Relaxed structures from a DFT study of gaseous CF3SF5; name: trifluoromethylsulfur pentafluoride

They can include metastable forms and fragments. An ion may have rearranged or come apart. Learned potentials proposed many of the starting structures.

The neutral form of the molecule with SMILES FC(F)(F)S(F)(F)(F)(F)F (1 C, 8 F and 1 S atoms, singlet), relaxed in ωB97X-D3(BJ):
10
pbc="F F F"
F 1.589 -1.239 0.244
C 1.158 -0.059 -0.173
F 1.758 0.889 0.53
F 1.458 0.088 -1.453
S -0.727 0.043 0.096
F -0.629 1.59 0.421
F -0.474 -0.303 1.625
F -1.001 0.394 -1.423
F -2.273 0.096 0.38
F -0.861 -1.499 -0.247

The cation of the molecule with SMILES FC(F)(F)S(F)(F)(F)(F)F (1 C, 8 F and 1 S atoms, charge +1, doublet), relaxed in ωB97X-D3(BJ):
10
pbc="F F F"
F 1.678 -1.095 0.401
C 1.931 0.175 0.142
F 2.578 0.735 1.124
F 2.56 0.303 -0.994
S -1.721 -0.019 -0.277
F -2.027 1.323 0.464
F 0.71 0.806 0.024
F -3.154 -0.35 -0.582
F -1.447 -0.813 0.964
F -1.108 -1.065 -1.266

The anion of the molecule with SMILES FC(F)(F)S(F)(F)(F)(F)F (1 C, 8 F and 1 S atoms, charge -1, doublet), relaxed in ωB97X-D3(BJ):
10
pbc="F F F"
F 1.624 -1.233 0.335
C 1.157 -0.081 -0.154
F 1.81 0.904 0.472
F 1.506 -0.032 -1.445
S -0.746 0.057 0.093
F -0.548 1.687 0.45
F -0.392 -0.344 1.728
F -0.921 0.474 -1.514
F -2.697 0.158 0.387
F -0.795 -1.589 -0.352

The neutral form of the molecule with SMILES F[C](F)S(F)(F)(F)(F)F (1 C, 7 F and 1 S atoms, doublet), relaxed in ωB97X-D3(BJ):
9
pbc="F F F"
F 1.359 -0.576 1.595
C 1.211 -0.332 0.315
F 2.1 0.526 -0.125
S -0.522 0.02 -0.212
F -0.863 -1.514 0.013
F -0.992 0.339 1.272
F -0.082 -0.284 -1.708
F -0.218 1.565 -0.438
F -1.995 0.255 -0.712

The cation of the molecule with SMILES F[C](F)S(F)(F)(F)(F)F (1 C, 7 F and 1 S atoms, charge +1, singlet), relaxed in ωB97X-D3(BJ):
9
pbc="F F F"
F 1.431 -0.763 1.463
C 1.172 -0.104 0.446
F 2.134 0.446 -0.108
S -0.615 0.055 -0.234
F -0.768 -1.467 0.09
F -1.035 0.404 1.232
F -0.004 -0.311 -1.627
F -0.281 1.561 -0.488
F -2.033 0.18 -0.776

The anion of the molecule with SMILES F[C](F)S(F)(F)(F)(F)F (1 C, 7 F and 1 S atoms, charge -1, singlet), relaxed in ωB97X-D3(BJ):
9
pbc="F F F"
F 2.382 0.423 0.655
C 1.87 0.927 -0.445
F 2.095 0.008 -1.355
S -0.743 -0.07 0.119
F -0.629 0.162 1.814
F -1.1 -0.417 -1.521
F -0.095 -1.658 0.304
F -1.626 1.381 -0.008
F -2.154 -0.757 0.438

The neutral form of the molecule with SMILES FC(F)(F)[S](F)(F)(F)F (1 C, 7 F and 1 S atoms, doublet), relaxed in ωB97X-D3(BJ):
9
pbc="F F F"
F 1.121 -1.384 -0.853
C 1.084 -0.325 -0.063
F 1.894 0.616 -0.534
F 1.462 -0.673 1.155
S -0.702 0.471 -0.044
F -2.152 1.171 -0.05
F -0.935 -0.007 -1.574
F -0.464 1 1.469
F -1.308 -0.869 0.495

The cation of the molecule with SMILES FC(F)(F)[S](F)(F)(F)F (1 C, 7 F and 1 S atoms, charge +1, singlet), relaxed in ωB97X-D3(BJ):
9
pbc="F F F"
F 1.732 -0.308 -0.327
C 1.536 0.445 0.753
F 2.205 1.559 0.665
F 1.839 -0.221 1.834
S -1.456 -0.266 -1.1
F -2.43 0.398 -0.162
F -2.436 -0.807 -2.114
F 0.201 0.736 0.782
F -1.19 -1.535 -0.331

The anion of the molecule with SMILES FC(F)(F)[S](F)(F)(F)F (1 C, 7 F and 1 S atoms, charge -1, singlet), relaxed in ωB97X-D3(BJ):
9
pbc="F F F"
F -0.954 -1.167 1.017
C -0.794 -0.236 0.073
F -1.269 -0.755 -1.061
F -1.593 0.789 0.397
S 1.039 0.293 -0.104
F 1.188 -0.107 1.579
F 0.586 0.722 -1.735
F 1.208 -1.415 -0.547
F 0.589 1.876 0.379
